Relaxed structures from a DFT study of Ta(NMe2)5 adsorbed on hydroxylated monoclinic ZrO2(-111), with 4.5 bridging OH per nm²

They can include metastable forms and reference structures, such as a clean host or a free molecule. Learned potentials proposed many of the starting structures, and made any amorphous part.

A slab (C10H42N5O78TaZr36), relaxed in r2SCAN+rVV10 with the first 45 atoms held:
172
Lattice="11.9703 0 0 -4.9808 11.1149 0 0 0 34" pbc="T T F"
H 0.136 2.003 5.001
H 6.455 5.707 5.001
H 0.808 9.414 5
H 7.439 2.711 5.131
H 1.79 6.416 5.131
H -3.862 10.115 5.135
O -0.314 2.757 5.399
O 6.005 6.461 5.4
O 0.357 10.167 5.4
O 7.946 3.331 5.665
O 2.297 7.037 5.664
O -3.355 10.739 5.665
O 10.665 0.424 6.316
O 5.014 4.129 6.315
O -0.636 7.834 6.316
O 4.149 0.677 6.63
O 8.146 0.699 6.563
Zr 9.684 2.355 6.648
O -1.501 4.382 6.631
O 2.496 4.404 6.561
Zr 4.033 6.059 6.648
O -3.155 8.109 6.562
O 4.819 8.087 6.63
Zr -1.617 9.764 6.647
Zr 3.741 2.632 7.046
Zr -1.91 6.337 7.046
Zr 4.411 10.042 7.046
Zr 6.226 0.108 7.101
Zr 0.575 3.813 7.1
Zr 6.894 7.518 7.101
O 1.75 2.014 7.175
O 8.07 5.719 7.178
O 2.42 9.424 7.178
Zr 0.501 0.4 7.405
Zr 6.821 4.106 7.405
Zr 1.17 7.811 7.405
O 5.89 2.14 7.743
O 0.24 5.845 7.743
O 6.559 9.55 7.743
O -0.659 2.231 8.026
O 5.661 5.936 8.027
O 0.011 9.641 8.027
O 8.57 3.07 8.241
O 2.919 6.775 8.241
O -2.731 10.48 8.24
O 3.796 3.007 8.99
O -1.861 6.703 8.988
O 4.476 10.42 8.987
O 6.685 0.199 9.315
O 1.029 3.902 9.319
O 7.351 7.599 9.322
O 0.237 0.313 9.546
O 6.569 4.019 9.544
O 0.905 7.718 9.543
Zr 5.546 2.034 9.837
Zr -0.087 5.738 9.845
Zr 6.231 9.439 9.857
O 4.25 0.467 10.026
O -1.404 4.168 10.038
O 4.918 7.874 10.024
Zr -0.268 2.332 10.177
Zr 6.033 6.04 10.175
Zr 0.383 9.744 10.169
Zr 8.633 3.565 10.267
Zr 2.967 7.257 10.26
Zr -2.686 10.972 10.263
O 9.737 1.73 10.445
O 4.087 5.433 10.405
O -1.566 9.135 10.407
Zr 8.434 0.137 10.56
Zr 2.772 3.862 10.595
Zr -2.881 7.568 10.584
O 1.798 1.875 10.866
O 8.087 5.565 10.906
O 2.446 9.276 10.869
O 7.299 1.996 11.107
O 1.653 5.699 11.113
O -4.002 9.406 11.104
O 4.577 2.933 11.444
O -1.119 6.599 11.43
O 5.205 10.296 11.457
O -0.194 2.804 12.184
O 6.07 6.502 12.211
O 0.435 10.197 12.188
O 3.333 7.368 12.398
O -2.322 11.074 12.394
O 8.946 3.66 12.481
O 8.087 0.026 12.649
O 2.449 3.744 12.686
O -3.237 7.466 12.675
Zr 2.177 9.175 13.023
Zr 1.522 1.773 13.054
Zr 7.811 5.489 13.059
O 0.231 0.164 13.204
Zr 7.709 2.024 13.204
Zr 2.124 5.788 13.331
O 0.932 7.578 13.282
Zr -3.567 9.494 13.312
Zr 4.584 3.253 13.4
Zr -1.074 6.979 13.368
Zr 5.235 10.721 13.41
O 6.619 3.843 13.485
O 5.784 1.437 13.712
Zr -1.254 3.601 13.796
O 0.168 5.202 13.764
O 4.179 5.226 13.788
Zr 4.956 7.269 13.803
O -1.48 8.922 13.763
Zr -0.694 10.946 13.775
O 9.66 1.594 13.915
O 6.474 8.921 13.852
O 3.329 1.761 14.136
O -2.373 5.511 14.122
O 3.975 9.202 14.12
O 0.404 2.511 14.687
O 6.682 6.32 14.779
O 1.045 9.971 14.757
O 3.013 6.86 15.03
O -2.647 10.537 15.008
H 7.19 6.907 15.348
H 1.563 10.536 15.342
H 2.557 7.602 15.445
H 1.929 0.155 15.485
H 7.645 1.186 15.479
H 0.131 2.188 15.588
H 7.838 2.961 15.781
H 6.886 11.004 15.751
O 10.177 3.655 15.858
H 9.773 4.533 15.91
H 10.167 0.267 16.172
H 0.571 4.319 16.236
C 7.642 1.993 16.256
C 11.184 0.183 16.565
H 6.6 2.01 16.622
H 1.709 1.432 16.807
H 0.504 5.872 17.089
N -0.402 1.443 17.176
C 0.677 4.787 17.21
H 8.568 6.246 17.203
H 3.204 10.741 17.17
N 8.592 1.706 17.274
H 6.219 10.46 17.283
H 1.726 4.682 17.529
C 0.981 1.367 17.635
H 6.829 4.615 17.651
C 8.231 0.454 17.904
Ta 10.196 2.903 17.91
H -1.777 6.011 17.884
C 9.133 5.842 18.065
H 1.185 0.424 18.162
N -0.221 4.206 18.183
H 1.201 2.194 18.309
N 8.857 4.433 18.254
H 7.235 0.509 18.376
C 7.436 4.268 18.503
H 8.952 0.171 18.667
H 7.196 3.224 18.698
H 8.828 6.441 18.936
H 11.341 0.483 19.43
H 7.12 4.861 19.375
C 0.067 4.771 19.489
H -0.013 5.869 19.475
N 10.152 2.184 19.785
H 1.095 4.534 19.805
H -0.619 4.393 20.245
C 10.848 0.998 20.251
H 8.929 3.685 20.601
H 10.15 0.295 20.73
C 9.391 2.744 20.889
H -0.364 1.255 21.006
H 8.605 2.049 21.219
H 10.041 2.924 21.758

A slab (C10H42N5O78TaZr36), relaxed in r2SCAN+rVV10 with the first 45 atoms held:
172
Lattice="11.9703 0 0 -4.9808 11.1149 0 0 0 34" pbc="T T F"
H 0.136 2.003 5.001
H 6.455 5.707 5.001
H 0.808 9.414 5
H 7.439 2.711 5.131
H 1.79 6.416 5.131
H -3.862 10.115 5.135
O -0.314 2.757 5.399
O 6.005 6.461 5.4
O 0.357 10.167 5.4
O 7.946 3.331 5.665
O 2.297 7.037 5.664
O -3.355 10.739 5.665
O 10.665 0.424 6.316
O 5.014 4.129 6.315
O -0.636 7.834 6.316
O 4.149 0.677 6.63
O 8.146 0.699 6.563
Zr 9.684 2.355 6.648
O -1.501 4.382 6.631
O 2.496 4.404 6.561
Zr 4.033 6.059 6.648
O -3.155 8.109 6.562
O 4.819 8.087 6.63
Zr -1.617 9.764 6.647
Zr 3.741 2.632 7.046
Zr -1.91 6.337 7.046
Zr 4.411 10.042 7.046
Zr 6.226 0.108 7.101
Zr 0.575 3.813 7.1
Zr 6.894 7.518 7.101
O 1.75 2.014 7.175
O 8.07 5.719 7.178
O 2.42 9.424 7.178
Zr 0.501 0.4 7.405
Zr 6.821 4.106 7.405
Zr 1.17 7.811 7.405
O 5.89 2.14 7.743
O 0.24 5.845 7.743
O 6.559 9.55 7.743
O -0.659 2.231 8.026
O 5.661 5.936 8.027
O 0.011 9.641 8.027
O 8.57 3.07 8.241
O 2.919 6.775 8.241
O -2.731 10.48 8.24
O 3.792 3.003 8.994
O -1.846 6.729 8.989
O 4.462 10.422 8.982
O 6.679 0.196 9.307
O 1.036 3.895 9.328
O 7.351 7.598 9.311
O 0.246 0.319 9.543
O 6.561 4.02 9.549
O 0.911 7.722 9.541
Zr 5.556 2.029 9.847
Zr 6.228 9.441 9.846
Zr -0.096 5.74 9.863
O 4.242 0.461 10.028
O -1.405 4.178 10.016
O 4.918 7.873 10.034
Zr 0.399 9.741 10.136
Zr -0.282 2.338 10.168
Zr 6.04 6.043 10.173
Zr 8.616 3.563 10.259
Zr 2.972 7.252 10.258
Zr -2.685 10.956 10.276
O 9.737 1.739 10.399
O 4.084 5.422 10.409
O -1.544 9.142 10.444
Zr 8.43 0.168 10.578
Zr 2.773 3.857 10.598
Zr -2.869 7.568 10.58
O 1.78 1.854 10.907
O 8.105 5.596 10.884
O 2.458 9.28 10.866
O 7.297 1.99 11.108
O 1.65 5.698 11.118
O -4.002 9.395 11.084
O 5.216 10.35 11.42
O 4.54 2.878 11.458
O -1.098 6.613 11.466
O -0.227 2.827 12.19
O 6.072 6.466 12.2
O 0.489 10.284 12.155
O 8.971 3.654 12.378
O 3.342 7.359 12.398
O -2.346 11.038 12.47
O 8.097 0.043 12.685
O 2.436 3.746 12.704
O -3.166 7.484 12.694
Zr 1.509 1.769 13.046
Zr 7.824 5.481 13.029
Zr 2.234 9.175 13.013
O 0.905 7.626 13.226
Zr 7.79 2.095 13.318
O 6.583 3.87 13.287
Zr 2.086 5.791 13.329
Zr -3.572 9.441 13.35
O 0.283 0.152 13.376
Zr 4.587 3.26 13.4
Zr -1.07 7.033 13.427
Zr 5.241 10.667 13.382
O 6.362 8.845 13.587
Zr -0.551 10.982 13.693
O 9.837 1.543 13.751
Zr -1.351 3.565 13.769
O 4.165 5.201 13.827
Zr 4.958 7.238 13.793
O 5.856 1.494 13.862
O 0.171 5.251 13.862
O -2.318 5.457 14.036
O -1.515 9.094 13.954
O 3.316 1.71 14.121
O 3.958 9.18 14.152
O 0.382 2.623 14.744
O 6.756 6.326 14.719
O 1.114 9.965 14.728
O 8.684 3.157 15.029
O 2.938 6.846 15.02
H 1.627 10.545 15.301
H 0.882 3.177 15.351
H 8.236 3.9 15.45
H 2.487 7.595 15.426
H 7.199 8.946 15.366
O -3.833 9.176 15.442
H 7.145 6.743 15.513
H -0.067 0.22 15.697
H -2.593 7.075 15.698
H -0.808 7.288 15.899
H 5.221 10.765 15.927
H 3.889 0.531 16.118
C 11.112 0.07 16.427
C -1.777 7.067 16.417
H -0.887 9.903 16.54
H 5.3 8.316 16.717
H 10.792 1.065 16.77
H -1.669 6.033 16.787
H 5.291 6.53 16.761
H 2.075 1.743 16.883
C -1.168 10.882 16.923
H 7.283 5.343 17.247
C 5.62 7.438 17.29
N 7.058 7.447 17.508
N -2.028 8.009 17.454
N 6.549 10.341 17.511
N -2.507 10.863 17.461
H 4.564 0.082 17.668
Ta -3.701 9.198 17.67
C 2.065 1.104 17.78
H 0.024 8.169 17.944
C 7.461 6.136 17.994
H 1.062 1.113 18.203
H 5.049 7.454 18.233
H 4.545 10.105 18.155
H 8.515 6.134 18.266
C -0.951 7.985 18.424
H 2.751 1.569 18.507
C 5.537 10.378 18.549
H 6.885 5.839 18.886
H -0.881 7.005 18.921
H 10.422 0.277 18.97
H -1.095 8.744 19.191
H 5.771 9.694 19.362
N -3.672 9.218 19.676
H -2.277 10.775 19.898
H 6.872 7.696 19.958
C 7.553 8.315 20.536
C -2.912 10.136 20.507
H 8.229 7.657 21.099
H -3.581 10.772 21.105
H -2.277 9.585 21.216
H 6.965 8.878 21.276

A slab (C10H42N5O78TaZr36), relaxed in r2SCAN+rVV10 with the first 45 atoms held:
172
Lattice="11.9703 0 0 -4.9808 11.1149 0 0 0 34" pbc="T T F"
H 0.136 2.003 5.001
H 6.455 5.707 5.001
H 0.808 9.414 5
H 7.439 2.711 5.131
H 1.79 6.416 5.131
H -3.862 10.115 5.135
O -0.314 2.757 5.399
O 6.005 6.461 5.4
O 0.357 10.167 5.4
O 7.946 3.331 5.665
O 2.297 7.037 5.664
O -3.355 10.739 5.665
O 10.665 0.424 6.316
O 5.014 4.129 6.315
O -0.636 7.834 6.316
O 4.149 0.677 6.63
O 8.146 0.699 6.563
Zr 9.684 2.355 6.648
O -1.501 4.382 6.631
O 2.496 4.404 6.561
Zr 4.033 6.059 6.648
O -3.155 8.109 6.562
O 4.819 8.087 6.63
Zr -1.617 9.764 6.647
Zr 3.741 2.632 7.046
Zr -1.91 6.337 7.046
Zr 4.411 10.042 7.046
Zr 6.226 0.108 7.101
Zr 0.575 3.813 7.1
Zr 6.894 7.518 7.101
O 1.75 2.014 7.175
O 8.07 5.719 7.178
O 2.42 9.424 7.178
Zr 0.501 0.4 7.405
Zr 6.821 4.106 7.405
Zr 1.17 7.811 7.405
O 5.89 2.14 7.743
O 0.24 5.845 7.743
O 6.559 9.55 7.743
O -0.659 2.231 8.026
O 5.661 5.936 8.027
O 0.011 9.641 8.027
O 8.57 3.07 8.241
O 2.919 6.775 8.241
O -2.731 10.48 8.24
O 3.801 3.011 8.991
O -1.859 6.715 8.99
O 4.477 10.418 8.985
O 6.683 0.198 9.312
O 1.034 3.908 9.314
O 7.351 7.599 9.323
O 0.234 0.309 9.546
O 6.572 4.023 9.546
O 0.903 7.719 9.543
Zr 5.545 2.035 9.834
Zr -0.091 5.741 9.848
Zr 6.233 9.436 9.858
O 4.245 0.468 10.021
O -1.406 4.172 10.005
O 4.915 7.872 10.024
Zr -0.263 2.329 10.158
Zr 6.034 6.04 10.177
Zr 0.378 9.746 10.165
Zr 8.642 3.575 10.269
Zr 2.966 7.253 10.259
Zr -2.69 10.979 10.277
O 9.739 1.729 10.448
O 4.087 5.431 10.412
O -1.564 9.135 10.421
Zr 8.437 0.136 10.55
Zr 2.769 3.856 10.595
Zr -2.88 7.57 10.591
O 1.796 1.88 10.856
O 8.092 5.577 10.909
O 2.437 9.276 10.869
O 7.297 1.995 11.096
O 1.649 5.7 11.115
O -4.006 9.402 11.109
O -1.123 6.591 11.448
O 4.591 2.923 11.457
O 5.197 10.286 11.456
O -0.211 2.846 12.142
O 6.076 6.504 12.215
O 0.432 10.232 12.19
O 3.334 7.364 12.399
O -2.324 11.055 12.406
O 8.954 3.665 12.463
O 8.092 0.032 12.639
O 2.463 3.764 12.684
O -3.223 7.473 12.698
Zr 2.173 9.181 13.015
Zr 1.492 1.819 13.092
Zr 7.838 5.482 13.062
O 0.201 0.174 13.196
Zr 7.718 2.043 13.168
Zr 2.127 5.796 13.328
O 0.922 7.597 13.263
Zr -3.58 9.513 13.325
Zr 4.601 3.259 13.409
Zr -1.083 6.986 13.389
Zr 5.219 10.723 13.409
O 6.632 3.857 13.502
O 5.839 1.452 13.815
Zr -1.153 3.552 13.828
O 0.182 5.243 13.829
O 4.184 5.227 13.822
Zr 4.962 7.266 13.797
O -1.489 8.936 13.839
Zr -0.7 10.947 13.775
O 6.462 8.93 13.867
O 9.597 1.606 13.978
O 3.358 1.763 14.126
O 3.966 9.197 14.112
O -2.365 5.489 14.153
O 0.439 2.546 14.615
O 6.696 6.335 14.791
O 1.058 9.979 14.764
O 2.99 6.867 15.039
O -2.738 10.577 15.031
H 1.573 10.642 15.236
H 7.209 6.989 15.277
H 1.776 0.212 15.419
H 2.533 7.628 15.416
H 11.406 0.996 15.703
H 9.704 4.488 15.847
O 10.247 3.687 15.95
H 5.217 10.809 15.984
H 7.095 3.025 16.229
H -0.782 5.777 16.255
H 0.466 2.599 16.384
C 10.942 0.367 16.463
H 0.994 4.773 16.453
H 8.093 1.589 16.575
H 2.44 3.832 16.834
H 6.724 10.796 16.871
C 7.484 2.371 17.028
H -1.832 6.957 17.07
C 1.443 4.116 17.191
C -1.024 6.222 17.217
N 0.596 2.92 17.362
N 10.301 1.148 17.49
H 2.179 1.504 17.451
H 6.611 1.919 17.52
H -0.143 6.791 17.552
H 7.144 4.919 17.776
H 4.011 10.648 17.868
N 8.281 3.144 17.964
Ta 10.277 3.165 17.974
C 1.357 1.876 18.073
H 1.542 4.653 18.136
N -1.404 5.217 18.2
H 0.7 1.053 18.344
C 9.646 0.234 18.412
C 7.478 4.207 18.545
H 1.789 2.293 18.983
H 6.577 3.794 19.021
H 5.395 10.738 18.969
H 9.029 0.764 19.135
H 8.041 4.756 19.299
H -2.281 6.763 19.334
C -1.574 5.929 19.459
H -0.627 6.373 19.806
H 0.458 3.835 19.944
N 10.509 2.974 19.963
H -1.955 5.279 20.242
H 8.571 2.34 20.461
C -0.23 3.349 20.635
C 9.529 2.535 20.938
H 0.272 2.47 21.064
H 9.856 1.622 21.456
H -0.424 4.049 21.459
H 9.381 3.306 21.71

A slab (C10H42N5O78TaZr36), relaxed in r2SCAN+rVV10 with the first 45 atoms held:
172
Lattice="11.9703 0 0 -4.9808 11.1149 0 0 0 34" pbc="T T F"
H 0.136 2.003 5.001
H 6.455 5.707 5.001
H 0.808 9.414 5
H 7.439 2.711 5.131
H 1.79 6.416 5.131
H -3.862 10.115 5.135
O -0.314 2.757 5.399
O 6.005 6.461 5.4
O 0.357 10.167 5.4
O 7.946 3.331 5.665
O 2.297 7.037 5.664
O -3.355 10.739 5.665
O 10.665 0.424 6.316
O 5.014 4.129 6.315
O -0.636 7.834 6.316
O 4.149 0.677 6.63
O 8.146 0.699 6.563
Zr 9.684 2.355 6.648
O -1.501 4.382 6.631
O 2.496 4.404 6.561
Zr 4.033 6.059 6.648
O -3.155 8.109 6.562
O 4.819 8.087 6.63
Zr -1.617 9.764 6.647
Zr 3.741 2.632 7.046
Zr -1.91 6.337 7.046
Zr 4.411 10.042 7.046
Zr 6.226 0.108 7.101
Zr 0.575 3.813 7.1
Zr 6.894 7.518 7.101
O 1.75 2.014 7.175
O 8.07 5.719 7.178
O 2.42 9.424 7.178
Zr 0.501 0.4 7.405
Zr 6.821 4.106 7.405
Zr 1.17 7.811 7.405
O 5.89 2.14 7.743
O 0.24 5.845 7.743
O 6.559 9.55 7.743
O -0.659 2.231 8.026
O 5.661 5.936 8.027
O 0.011 9.641 8.027
O 8.57 3.07 8.241
O 2.919 6.775 8.241
O -2.731 10.48 8.24
O 3.787 3.013 8.981
O -1.861 6.698 8.999
O 4.475 10.429 8.986
O 6.676 0.182 9.303
O 1.027 3.906 9.31
O 7.357 7.592 9.332
O 0.243 0.311 9.542
O 6.567 4.029 9.541
O 0.909 7.722 9.546
Zr 5.558 2.031 9.841
Zr -0.096 5.734 9.849
Zr 6.228 9.441 9.857
O 4.249 0.466 10.044
O -1.407 4.165 10.047
O 4.92 7.88 10.025
Zr -0.269 2.329 10.137
Zr 6.038 6.039 10.176
Zr 0.389 9.741 10.167
Zr 8.612 3.539 10.286
Zr 2.967 7.273 10.26
Zr -2.679 10.958 10.258
O 9.761 1.728 10.446
O 4.08 5.454 10.399
O -1.572 9.123 10.402
Zr 8.423 0.162 10.568
Zr 2.776 3.88 10.578
Zr -2.878 7.553 10.606
O 1.79 1.873 10.869
O 8.098 5.548 10.931
O 2.452 9.297 10.882
O 7.295 1.986 11.06
O 1.648 5.708 11.121
O -4 9.395 11.115
O 4.562 2.982 11.406
O -1.1 6.594 11.464
O 5.216 10.308 11.453
O -0.181 2.867 12.157
O 6.085 6.496 12.208
O 0.414 10.137 12.187
O 3.325 7.386 12.396
O -2.31 11.064 12.394
O 8.923 3.606 12.496
O 8.13 0.062 12.663
O 2.448 3.748 12.682
O -3.218 7.439 12.716
Zr 1.563 1.768 13.027
Zr 2.171 9.204 13.041
Zr 7.815 5.452 13.076
O 0.238 0.206 13.196
Zr 2.143 5.807 13.326
Zr -3.562 9.492 13.314
Zr 7.668 1.991 13.398
Zr 4.568 3.252 13.363
Zr -1.065 6.962 13.407
O 0.94 7.591 13.355
Zr 5.25 10.736 13.395
O 5.67 1.42 13.459
O 6.595 3.842 13.526
Zr -1.229 3.561 13.683
O 0.201 5.2 13.843
O 4.181 5.248 13.757
Zr 4.964 7.282 13.788
O -1.485 8.91 13.83
O 6.486 8.943 13.84
Zr -0.685 10.945 13.77
O 9.8 1.648 13.971
O -2.334 5.408 14.135
O 3.998 9.214 14.107
O 3.302 1.77 14.158
O 0.426 2.543 14.715
O 1.102 10.124 14.738
O 6.694 6.345 14.779
O 3.068 6.888 15.037
O -2.758 10.544 15.016
H 1.625 10.871 15.115
H 7.207 6.977 15.293
H 1.748 0.167 15.421
O 7.488 1.373 15.354
H 0.834 3.037 15.445
H 2.63 7.651 15.433
H 2.582 4.36 15.651
H 8.34 1.271 15.789
H 9.64 3.262 16.016
H 6.554 10.446 16.007
H 10.876 0.983 16.097
H -0.852 4.293 16.187
H 3.081 2.901 16.516
C 2.681 3.904 16.648
H 0.777 5.764 16.584
C 11.116 0.096 16.683
C -1.686 3.83 16.718
H 9.646 4.651 17.079
H 5.207 10.785 17.097
H 3.414 4.531 17.172
H 4.072 0.905 17.32
N 1.404 3.877 17.34
H -2.34 10.982 17.354
C 0.946 5.246 17.54
N 0.09 0.412 17.74
H 8.938 1.872 17.779
N -1.217 2.978 17.776
H -4.077 9.57 17.791
C 3.277 0.499 17.966
H 0.021 5.274 18.115
H 1.708 5.824 18.082
Ta 0.63 2.267 18.343
C 9.601 2.411 18.469
C -4.54 10.313 18.457
N 2.525 1.564 18.599
H -1.202 10.986 18.717
H 4.264 2.761 18.775
H 8.995 3.199 18.938
H 6.532 9.849 18.89
H 9.917 1.714 19.247
H -3.84 10.521 19.265
C 3.439 2.379 19.39
H 2.924 3.231 19.836
H -0.897 4.274 20.029
H 3.887 1.785 20.199
N 0.333 2.587 20.282
C -0.462 3.675 20.826
H 1.506 0.979 20.958
C 0.866 1.764 21.354
H -1.278 3.289 21.453
H 0.155 4.329 21.457
H 0.054 1.297 21.927
H 1.456 2.37 22.056

A slab (C10H42N5O78TaZr36), relaxed in r2SCAN+rVV10 with the first 45 atoms held:
172
Lattice="11.9703 0 0 -4.9808 11.1149 0 0 0 34" pbc="T T F"
H 0.136 2.003 5.001
H 6.455 5.707 5.001
H 0.808 9.414 5
H 7.439 2.711 5.131
H 1.79 6.416 5.131
H -3.862 10.115 5.135
O -0.314 2.757 5.399
O 6.005 6.461 5.4
O 0.357 10.167 5.4
O 7.946 3.331 5.665
O 2.297 7.037 5.664
O -3.355 10.739 5.665
O 10.665 0.424 6.316
O 5.014 4.129 6.315
O -0.636 7.834 6.316
O 4.149 0.677 6.63
O 8.146 0.699 6.563
Zr 9.684 2.355 6.648
O -1.501 4.382 6.631
O 2.496 4.404 6.561
Zr 4.033 6.059 6.648
O -3.155 8.109 6.562
O 4.819 8.087 6.63
Zr -1.617 9.764 6.647
Zr 3.741 2.632 7.046
Zr -1.91 6.337 7.046
Zr 4.411 10.042 7.046
Zr 6.226 0.108 7.101
Zr 0.575 3.813 7.1
Zr 6.894 7.518 7.101
O 1.75 2.014 7.175
O 8.07 5.719 7.178
O 2.42 9.424 7.178
Zr 0.501 0.4 7.405
Zr 6.821 4.106 7.405
Zr 1.17 7.811 7.405
O 5.89 2.14 7.743
O 0.24 5.845 7.743
O 6.559 9.55 7.743
O -0.659 2.231 8.026
O 5.661 5.936 8.027
O 0.011 9.641 8.027
O 8.57 3.07 8.241
O 2.919 6.775 8.241
O -2.731 10.48 8.24
O 3.792 3.009 8.989
O -1.844 6.712 8.983
O 4.47 10.421 8.991
O 6.683 0.203 9.316
O 1.031 3.892 9.322
O 7.351 7.609 9.312
O 0.252 0.318 9.546
O 6.554 4.013 9.542
O 0.903 7.719 9.547
Zr 5.56 2.035 9.847
Zr 6.213 9.445 9.834
Zr -0.086 5.73 9.856
O 4.244 0.466 10.009
O -1.405 4.166 10.023
O 4.915 7.878 10.021
Zr -0.286 2.334 10.177
Zr 6.028 6.041 10.165
Zr 0.406 9.74 10.162
Zr 8.617 3.548 10.259
Zr 2.959 7.275 10.278
Zr -2.659 10.983 10.27
O 9.738 1.725 10.412
O 4.086 5.431 10.42
O -1.564 9.139 10.447
Zr -2.865 7.546 10.548
Zr 8.418 0.151 10.596
Zr 2.77 3.865 10.588
O 1.774 1.868 10.91
O 8.087 5.57 10.868
O 2.463 9.291 10.86
O 7.299 1.995 11.116
O 1.644 5.697 11.108
O -4.003 9.408 11.098
O 4.528 2.887 11.444
O -1.124 6.58 11.45
O 5.254 10.33 11.453
O 0.451 10.246 12.15
O -0.242 2.801 12.214
O 6.081 6.523 12.19
O 8.984 3.659 12.4
O 3.326 7.351 12.406
O -2.34 11.075 12.477
O -3.213 7.441 12.635
O 8.109 0.058 12.686
O 2.428 3.769 12.692
Zr 7.824 5.478 13.014
Zr 1.521 1.78 13.063
Zr 2.153 9.23 13.097
O 0.875 7.578 13.195
Zr -3.583 9.451 13.171
Zr 7.774 2.091 13.331
O 6.575 3.892 13.27
Zr 2.073 5.806 13.323
Zr 4.57 3.281 13.383
Zr -1.099 7.016 13.402
Zr 5.267 10.668 13.404
O 0.306 0.155 13.473
O 5.829 1.534 13.822
O 9.834 1.52 13.821
Zr -1.358 3.558 13.794
O 4.162 5.23 13.838
Zr 4.948 7.243 13.774
O 6.507 8.864 13.808
Zr -0.494 10.962 13.842
O 0.147 5.218 13.866
O -1.698 8.994 13.978
O -2.352 5.493 14.112
O 4.024 9.174 14.127
O 3.287 1.804 14.163
O 1.094 9.947 14.625
O 0.377 2.624 14.793
O 6.711 6.283 14.764
O 8.646 3.161 15.041
O 2.925 6.874 15.033
H 7.226 6.958 15.221
H 0.889 3.292 15.263
H 8.192 3.925 15.416
H 2.48 7.635 15.425
H 3.388 0.819 15.837
H 0.242 8.272 15.799
H -0.953 6.938 15.911
O -1.173 11.064 15.931
H -3.237 9.37 16.005
H -4.388 10.738 16.044
H 0.987 10.045 16.36
H 7.576 0.487 16.534
C -0.322 7.643 16.489
H 5.986 1.267 16.623
C -3.935 9.929 16.637
H 7.222 9.252 16.939
H 0.375 6.979 17.029
C 6.671 0.599 17.141
H 3.707 2.86 17.107
H 2.26 1.832 17.222
H -2.77 7.059 17.219
N 1.047 10.398 17.336
N -1.157 8.416 17.374
H 2.946 9.478 17.558
C 3.078 2.272 17.796
N -3.23 10.453 17.79
C -2.13 7.519 17.988
Ta -1.233 10.393 17.951
H 6.947 1.025 18.103
H 1.567 8.508 18.118
C 1.973 9.516 18.062
H 0.202 0.706 18.215
N 3.848 1.252 18.487
H 2.641 2.985 18.51
H -1.634 6.694 18.52
H -2.765 8.048 18.698
C -4.152 11.071 18.719
H 5.431 2.606 18.852
H 2.118 9.889 19.077
H 7.141 10.327 19.163
C 4.785 1.895 19.386
H 1.367 0.451 19.527
H -0.03 8.037 19.554
H 5.418 1.158 19.879
N -0.939 9.906 19.899
H 4.258 2.47 20.162
C -0.33 8.676 20.38
H 3.14 0.491 20.757
H -1.031 8.116 21.015
H 0.557 8.888 20.994
C -1.371 10.673 21.055
H -2.096 10.093 21.644
H -0.531 10.906 21.725
